Relaxed surfaces of CsPtRhGe2 (I-4m2)

Miller indices refer to the conventional cell with roughly a = 4.0 Å, c = 15.4 Å. A slab's termination, or an adsorbate's site, needn't be the most stable one. Unless it was free, the lattice is the bulk crystal's, which may come from another functional.

A (001) slab (4 Cs, 8 Ge, 4 Pt and 4 Rh atoms), relaxed in r2SCAN:
20
Lattice="5.7249 0 0 0 5.7249 0 0 0 31.7683" pbc="T T F"
Cs 0 0 8.511
Ge 2.862 0 10.637
Ge 0 2.862 10.637
Pt 1.434 1.434 12.039
Rh 4.292 1.432 12.042
Rh 1.432 4.292 12.042
Pt 4.291 4.291 12.039
Ge 0 0 13.427
Ge 2.862 2.862 13.436
Cs 2.862 0 15.884
Cs 0 2.862 15.884
Ge 0 0 18.332
Ge 2.862 2.862 18.341
Rh 1.43 1.43 19.727
Pt 4.297 1.428 19.729
Pt 1.428 4.297 19.729
Rh 4.295 4.295 19.727
Ge 2.862 0 21.132
Ge 0 2.862 21.132
Cs 2.862 2.862 23.257

A (001) slab with H added as an adsorbate (8 Cs, 16 Ge, 1 H, 8 Pt and 8 Rh atoms), relaxed in r2SCAN with the first 22 atoms held:
41
Lattice="5.7249 5.7249 0 -5.7249 5.7249 0 0 0 31.7683" pbc="T T F"
Cs 0 0 7.261
Cs 0 5.725 7.261
Ge 0 2.862 9.387
Ge -2.862 5.725 9.387
Ge 2.862 5.725 9.387
Ge 0 8.587 9.387
Rh -1.432 1.432 10.792
Pt 1.434 1.434 10.789
Rh -4.292 4.292 10.792
Pt -1.434 4.291 10.789
Rh 1.432 4.292 10.792
Pt 4.291 4.291 10.789
Rh -1.432 7.157 10.792
Pt 1.434 7.159 10.789
Ge 0 0 12.177
Ge -2.862 2.862 12.186
Ge 2.862 2.862 12.186
Ge 0 5.725 12.177
Cs 0 2.862 14.634
Cs -2.862 5.725 14.634
Cs 2.862 5.725 14.634
Cs 0 8.587 14.634
Ge 0.006 5.739 17.096
Ge -2.845 8.593 17.103
Ge 2.845 8.581 17.103
Ge -0.006 11.436 17.096
Pt -4.296 4.298 18.491
Rh -1.455 4.319 18.469
Pt 1.464 4.328 18.484
Rh 4.293 4.3 18.492
Rh -4.27 7.131 18.469
Rh 1.432 7.149 18.492
Pt 4.261 7.122 18.484
Pt -1.429 7.152 18.491
Ge 0 2.862 19.696
Ge -2.862 5.725 19.915
Ge 2.862 5.725 19.94
Ge 0 8.587 19.898
H 0 2.862 21.289
Cs -2.833 8.577 21.991
Cs 2.833 8.598 21.991

A (001) slab with H added as an adsorbate (8 Cs, 16 Ge, 1 H, 8 Pt and 8 Rh atoms), relaxed in r2SCAN with the first 22 atoms held:
41
Lattice="5.7249 5.7249 0 -5.7249 5.7249 0 0 0 31.7683" pbc="T T F"
Cs 0 0 7.261
Cs 0 5.725 7.261
Ge 0 2.862 9.387
Ge -2.862 5.725 9.387
Ge 2.862 5.725 9.387
Ge 0 8.587 9.387
Rh -1.432 1.432 10.792
Pt 1.434 1.434 10.789
Rh -4.292 4.292 10.792
Pt -1.434 4.291 10.789
Rh 1.432 4.292 10.792
Pt 4.291 4.291 10.789
Rh -1.432 7.157 10.792
Pt 1.434 7.159 10.789
Ge 0 0 12.177
Ge -2.862 2.862 12.186
Ge 2.862 2.862 12.186
Ge 0 5.725 12.177
Cs 0 2.862 14.634
Cs -2.862 5.725 14.634
Cs 2.862 5.725 14.634
Cs 0 8.587 14.634
Ge 0.003 5.727 17.059
Ge 5.708 5.715 17.088
Ge -2.861 8.586 17.095
Ge 2.839 8.603 17.093
Rh -1.429 4.29 18.449
Rh 1.405 1.419 18.539
Pt 1.418 4.283 18.474
Rh 4.28 4.283 18.485
Pt -1.433 7.152 18.456
Rh 1.415 7.165 18.478
Pt 4.272 7.16 18.473
Pt 1.418 10.019 18.568
H -4.72 5.76 19.511
Ge -0.037 2.885 19.902
Ge 2.842 5.722 19.879
Ge -0.035 8.544 19.922
Ge -2.684 5.707 19.967
Cs 2.818 2.887 22.025
Cs 2.834 8.542 22.032

A (001) slab with H added as an adsorbate (8 Cs, 16 Ge, 1 H, 8 Pt and 8 Rh atoms), relaxed in r2SCAN with the first 22 atoms held:
41
Lattice="5.7249 5.7249 0 -5.7249 5.7249 0 0 0 31.7683" pbc="T T F"
Cs 0 0 7.261
Cs 0 5.725 7.261
Ge 0 2.862 9.387
Ge -2.862 5.725 9.387
Ge 2.862 5.725 9.387
Ge 0 8.587 9.387
Rh -1.432 1.432 10.792
Pt 1.434 1.434 10.789
Rh -4.292 4.292 10.792
Pt -1.434 4.291 10.789
Rh 1.432 4.292 10.792
Pt 4.291 4.291 10.789
Rh -1.432 7.157 10.792
Pt 1.434 7.159 10.789
Ge 0 0 12.177
Ge -2.862 2.862 12.186
Ge 2.862 2.862 12.186
Ge 0 5.725 12.177
Cs 0 2.862 14.634
Cs -2.862 5.725 14.634
Cs 2.862 5.725 14.634
Cs 0 8.587 14.634
Ge -5.72 5.72 17.047
Ge -2.86 2.86 17.087
Ge 2.858 2.867 17.11
Ge -0.011 5.736 17.066
Rh 1.412 1.425 18.52
Pt -4.291 4.291 18.469
Rh -1.434 4.298 18.467
Pt 1.421 4.304 18.461
Rh 4.3 4.313 18.52
Pt -1.438 7.163 18.496
Rh 1.427 7.159 18.467
Pt -1.421 1.421 18.575
H -0.361 0.361 19.31
Ge 0 2.965 19.935
Ge -2.85 5.712 19.898
Ge 2.76 5.724 19.935
Ge 0.013 8.575 19.898
Cs -2.871 2.871 22.035
Cs -2.841 8.566 22.027

A (001) slab with CO added as an adsorbate (1 C, 8 Cs, 16 Ge, 1 O, 8 Pt and 8 Rh atoms), relaxed in r2SCAN with the first 22 atoms held:
42
Lattice="5.7249 5.7249 0 -5.7249 5.7249 0 0 0 31.7683" pbc="T T F"
Cs 0 0 7.261
Cs 0 5.725 7.261
Ge 0 2.862 9.387
Ge -2.862 5.725 9.387
Ge 2.862 5.725 9.387
Ge 0 8.587 9.387
Rh -1.432 1.432 10.792
Pt 1.434 1.434 10.789
Rh -4.292 4.292 10.792
Pt -1.434 4.291 10.789
Rh 1.432 4.292 10.792
Pt 4.291 4.291 10.789
Rh -1.432 7.157 10.792
Pt 1.434 7.159 10.789
Ge 0 0 12.177
Ge -2.862 2.862 12.186
Ge 2.862 2.862 12.186
Ge 0 5.725 12.177
Cs 0 2.862 14.634
Cs -2.862 5.725 14.634
Cs 2.862 5.725 14.634
Cs 0 8.587 14.634
Ge -2.864 2.864 17.086
Ge -5.723 5.723 17.074
Ge -0.011 5.736 17.079
Ge -2.851 8.576 17.082
Pt 1.429 4.296 18.449
Pt -1.428 1.428 18.473
Pt -4.296 4.296 18.48
Rh -1.432 4.297 18.479
Rh -4.293 7.152 18.473
Pt -1.429 7.154 18.499
Rh 1.428 7.157 18.479
Rh -1.427 10.018 18.473
Ge 0.011 2.869 19.866
Ge -2.873 5.717 19.889
Ge 2.856 5.714 19.866
Ge 0.008 8.598 19.889
Cs -2.784 2.784 22.043
Cs -2.857 8.582 22.024
C -5.087 5.087 22.466
O -0.167 0.167 22.552

A (001) slab with CO added as an adsorbate (1 C, 8 Cs, 16 Ge, 1 O, 8 Pt and 8 Rh atoms), relaxed in r2SCAN with the first 22 atoms held:
42
Lattice="5.7249 5.7249 0 -5.7249 5.7249 0 0 0 31.7683" pbc="T T F"
Cs 0 0 7.261
Cs 0 5.725 7.261
Ge 0 2.862 9.387
Ge -2.862 5.725 9.387
Ge 2.862 5.725 9.387
Ge 0 8.587 9.387
Rh -1.432 1.432 10.792
Pt 1.434 1.434 10.789
Rh -4.292 4.292 10.792
Pt -1.434 4.291 10.789
Rh 1.432 4.292 10.792
Pt 4.291 4.291 10.789
Rh -1.432 7.157 10.792
Pt 1.434 7.159 10.789
Ge 0 0 12.177
Ge -2.862 2.862 12.186
Ge 2.862 2.862 12.186
Ge 0 5.725 12.177
Cs 0 2.862 14.634
Cs -2.862 5.725 14.634
Cs 2.862 5.725 14.634
Cs 0 8.587 14.634
Ge 2.862 2.865 17.085
Ge 0.008 5.735 17.081
Ge 5.721 5.723 17.074
Ge 2.851 8.578 17.086
Rh 1.428 1.429 18.47
Rh -1.432 4.295 18.455
Pt 1.43 4.299 18.479
Rh 4.293 4.296 18.483
Pt -1.428 7.156 18.479
Rh 1.429 7.156 18.499
Pt 4.292 7.15 18.475
Pt 1.424 10.02 18.476
Ge -0.011 2.869 19.866
Ge -2.857 5.717 19.867
Ge 2.871 5.716 19.891
Ge -0.011 8.598 19.89
Cs 2.779 2.783 22.043
Cs 2.858 8.582 22.025
C -0.611 10.786 22.446
O -5.516 5.846 22.563

A (001) slab with CO added as an adsorbate (1 C, 8 Cs, 16 Ge, 1 O, 8 Pt and 8 Rh atoms), relaxed in r2SCAN with the first 22 atoms held:
42
Lattice="5.7249 5.7249 0 -5.7249 5.7249 0 0 0 31.7683" pbc="T T F"
Cs 0 0 7.261
Cs 0 5.725 7.261
Ge 0 2.862 9.387
Ge -2.862 5.725 9.387
Ge 2.862 5.725 9.387
Ge 0 8.587 9.387
Rh -1.432 1.432 10.792
Pt 1.434 1.434 10.789
Rh -4.292 4.292 10.792
Pt -1.434 4.291 10.789
Rh 1.432 4.292 10.792
Pt 4.291 4.291 10.789
Rh -1.432 7.157 10.792
Pt 1.434 7.159 10.789
Ge 0 0 12.177
Ge -2.862 2.862 12.186
Ge 2.862 2.862 12.186
Ge 0 5.725 12.177
Cs 0 2.862 14.634
Cs -2.862 5.725 14.634
Cs 2.862 5.725 14.634
Cs 0 8.587 14.634
Ge 0.001 0 17.072
Ge 2.862 2.862 17.085
Ge 0.003 5.728 17.087
Ge 2.859 8.584 17.086
Rh 1.429 1.429 18.471
Rh -1.431 4.294 18.473
Pt 1.43 4.295 18.481
Rh 4.295 4.295 18.469
Pt -1.43 7.155 18.481
Rh 1.431 7.156 18.488
Pt 4.296 7.152 18.47
Pt 1.427 10.021 18.471
Ge -0.005 2.857 19.875
Ge -2.868 5.721 19.876
Ge 2.874 5.72 19.879
Ge -0.005 8.599 19.88
Cs 2.832 2.833 22.031
Cs 2.852 8.576 22.024
C 5.479 5.478 22.241
O 5.105 5.119 23.263
